Relaxed surfaces of Sr2CuFe3As4 (P42/mcm)

Miller indices refer to the conventional cell with roughly a = 5.7 Å, c = 12.3 Å. A slab's termination, or an adsorbate's site, needn't be the most stable one. Unless it was free, the lattice is the bulk crystal's, which may come from another functional.

A (001) slab (8 As, 2 Cu, 6 Fe and 4 Sr atoms), relaxed in r2SCAN:
20
Lattice="5.572 0 0 0 5.6926 0 0 0 28.0126" pbc="T T F"
Sr 1.337 4.306 8.258
As 1.43 1.445 9.415
As 4.138 4.278 9.412
Fe 2.807 0.04 10.833
Cu 5.549 0.042 10.836
Fe 5.559 2.838 10.855
Fe 2.785 2.854 10.857
As 1.412 4.306 12.24
As 4.144 1.436 12.268
Sr 1.384 1.401 14.031
Sr 4.187 4.292 13.983
As 1.428 4.257 15.745
As 4.159 1.388 15.773
Fe 2.787 2.839 17.157
Fe 0.012 2.855 17.159
Cu 0.022 5.651 17.176
Fe 2.765 5.653 17.181
As 1.433 1.415 18.601
As 4.142 4.248 18.598
Sr 4.234 1.387 19.756

A (001) slab (8 As, 2 Cu, 6 Fe and 4 Sr atoms, net moment 1.7 μB), relaxed in r2SCAN with the first 8 atoms held:
20
Lattice="5.572 0 0 0 5.6926 0 0 0 26.2608" pbc="T T F"
Cu 0 0 10.853
Fe 2.786 0 10.853
Fe 0 2.846 10.853
Fe 2.786 2.846 10.853
As 4.149 1.418 12.255
As 1.423 4.274 12.255
Sr 1.381 1.403 14.006
Sr 4.191 4.29 14.006
Sr 4.193 1.412 8.119
Sr 1.379 4.281 8.119
As 1.416 1.426 9.364
As 4.156 4.267 9.364
As 4.173 1.432 15.712
As 1.399 4.26 15.712
Fe 2.786 2.846 17.016
Cu 0 0 17.13
Fe 2.786 0 17.062
Fe 0 2.846 17.067
As 1.449 1.487 18.37
As 4.123 4.205 18.37

A (113) slab (32 As, 8 Cu, 24 Fe and 16 Sr atoms), relaxed in r2SCAN:
80
Lattice="7.9658 0 0 3.727 17.3719 0 0 0 25.5187" pbc="T T F"
Fe 3.943 6.776 7.945
As 4.057 4.382 8.029
Fe 9.827 15.419 7.993
As 5.952 13.056 8.125
Fe 5.798 15.451 8.083
As 8.024 4.404 8.155
Cu 7.986 6.821 8.201
As 9.837 13.002 8.152
As 7.808 16.659 8.309
As 2 8.037 8.395
As 3.809 16.665 8.53
Sr 2.092 1.926 8.557
Sr 6.057 1.914 8.564
As 5.917 7.885 8.581
Sr 7.912 10.535 8.598
Sr 3.95 10.621 8.578
Fe 6.016 5.442 9.031
Fe 2.099 5.551 9.082
Cu 3.879 14.08 9.071
Fe 7.931 14.22 9.091
Cu 4.07 4.123 10.485
Fe 8.049 4.158 10.571
Fe 5.937 12.836 10.571
Fe 9.909 12.813 10.576
As 4.089 1.713 11.072
As 8.13 1.78 11.079
As 5.955 10.419 11.126
As 9.963 10.44 11.096
Sr 4.027 7.76 11.318
Sr 7.998 7.81 11.344
Sr 5.858 16.46 11.261
Sr 9.897 16.48 11.323
As 2.087 5.137 11.54
As 6.058 5.164 11.496
As 3.912 13.808 11.542
As 7.956 13.884 11.535
Fe 2.133 2.785 12.033
Fe 6.097 2.779 12.017
Cu 7.96 11.492 12.045
Fe 3.977 11.457 12.059
Cu 8.143 1.345 13.474
Fe 4.161 1.38 13.461
Fe 6.004 10.051 13.486
Fe 10.006 10.058 13.503
As 2.08 7.672 14.023
As 6.051 7.699 13.98
As 3.909 16.325 13.985
As 7.953 16.4 13.977
Sr 8.105 5.027 14.175
Sr 4.11 5.077 14.202
Sr 9.933 13.729 14.197
Sr 6.006 13.748 14.259
As 2.182 2.417 14.393
As 6.14 2.396 14.424
As 4.049 11.123 14.447
As 7.973 11.057 14.44
Fe 2.2 0 14.949
Fe 6.194 0.023 14.943
Fe 8.055 8.679 14.948
Cu 4.068 8.713 15.035
Fe 6.038 7.285 16.438
Fe 3.933 15.989 16.428
Cu 7.986 16.128 16.448
Fe 2.121 7.394 16.489
Sr 4.188 2.215 16.942
Sr 8.19 2.302 16.921
As 2.22 4.952 16.938
Sr 6.045 10.91 16.963
Sr 10.046 10.922 16.955
As 8.055 13.543 16.99
As 6.137 4.799 17.125
As 4.057 13.549 17.21
Cu 8.117 6.016 17.319
As 8.079 8.432 17.363
Fe 6.066 14.757 17.436
As 5.912 17.152 17.394
As 9.993 17.206 17.367
As 4.08 8.454 17.491
Fe 10.003 14.789 17.527
Fe 4.194 6.06 17.576

A (103) slab (32 As, 8 Cu, 24 Fe and 16 Sr atoms), relaxed in r2SCAN:
80
Lattice="5.6926 0 0 0 20.9404 0 0 0 27.7417" pbc="T T F"
As 4.242 1.6 7.599
As 4.308 12.06 7.707
Fe 2.911 3.551 8.175
As 4.247 5.555 8.223
Sr 4.317 8.924 8.206
Sr 4.284 19.448 8.161
Fe 5.492 3.526 8.293
Fe 3.003 14.018 8.294
As 4.165 16.115 8.262
Cu 5.473 14.128 8.4
As 1.475 9.707 9.246
As 1.437 20.143 9.333
Cu 5.684 1.186 9.573
Fe 2.857 1.276 9.61
Fe 0.031 11.669 9.587
Fe 2.879 11.723 9.64
Sr 1.385 16.904 9.731
Sr 1.415 6.453 9.755
As 1.38 3.202 9.995
As 1.396 13.606 10.011
As 4.302 7.513 11.115
As 4.299 18.042 11.07
Cu 0.063 9.488 11.276
Fe 2.846 9.478 11.322
Fe 2.842 19.946 11.326
Fe 0.024 19.965 11.33
Sr 4.272 4.258 11.377
Sr 4.272 14.761 11.396
As 4.279 0.937 11.609
As 4.303 11.444 11.585
As 1.436 5.353 12.762
As 1.418 15.77 12.778
Fe 2.857 7.291 13.03
Fe 2.842 17.762 13.012
Sr 1.398 2.054 13.051
Fe 0.014 7.285 13.053
Sr 1.401 12.493 13.057
Cu 0.014 17.763 13.053
As 1.426 9.22 13.306
As 1.428 19.746 13.282
As 4.268 13.571 14.439
As 4.265 3.045 14.464
Fe 2.851 5.029 14.734
Cu 5.68 5.028 14.693
Sr 4.292 10.297 14.689
Fe 2.837 15.5 14.715
Fe 5.68 15.506 14.692
Sr 4.295 20.737 14.695
As 4.275 7.02 14.968
As 4.258 17.438 14.984
As 1.415 0.914 16.137
As 1.39 11.346 16.161
Sr 1.422 8.03 16.35
Fe 2.851 2.846 16.42
Fe 5.67 2.826 16.416
Fe 2.847 13.312 16.424
Sr 1.421 18.533 16.369
Cu 5.63 13.302 16.47
As 1.391 15.278 16.631
As 1.394 4.75 16.676
As 4.298 9.185 17.734
As 4.314 19.588 17.751
Sr 4.309 5.887 18.015
Sr 4.278 16.337 17.991
Fe 2.836 0.574 18.137
Fe 2.814 11.067 18.106
Cu 0.009 0.664 18.173
Fe 5.663 11.121 18.158
As 4.257 2.648 18.412
As 4.218 13.083 18.5
Cu 0.22 8.662 19.346
As 1.529 6.676 19.484
Fe 2.691 8.773 19.452
Sr 1.376 13.867 19.54
As 1.446 17.236 19.523
Fe 0.202 19.265 19.453
Sr 1.409 3.343 19.585
Fe 2.782 19.24 19.571
As 1.384 10.731 20.038
As 1.451 0.251 20.147
